Relaxed point defects in Y2Pt (Pnma)

Each is one defect in a periodic cell, named by the atoms that it adds and removes. Nearby atoms may have rearranged, and its site needn't be the most stable one. Unless it was free, the lattice is the bulk crystal's, which may come from another functional.

One interstitial H atom (HPt4Y8), relaxed in r2SCAN with the lattice free:
13
Lattice="0 -4.8224 0 -7.138 0 -0.0337 -0.0409 0 -8.7984" pbc="T T T"
Y -4.608 -1.286 -8.026
Pt -1.713 -1.286 -7.961
H -4.553 -3.697 -7.905
Y -7.059 -3.697 -7.365
Y -3.449 -3.697 -5.803
Pt -5.241 -1.286 -5.173
Y -0.975 -1.286 -5.1
Y -6.085 -3.697 -3.677
Pt -1.793 -3.697 -3.514
Y -3.609 -1.286 -2.883
Y -0.06 -1.286 -1.458
Pt -5.393 -3.697 -0.917
Y -2.529 -3.697 -0.682
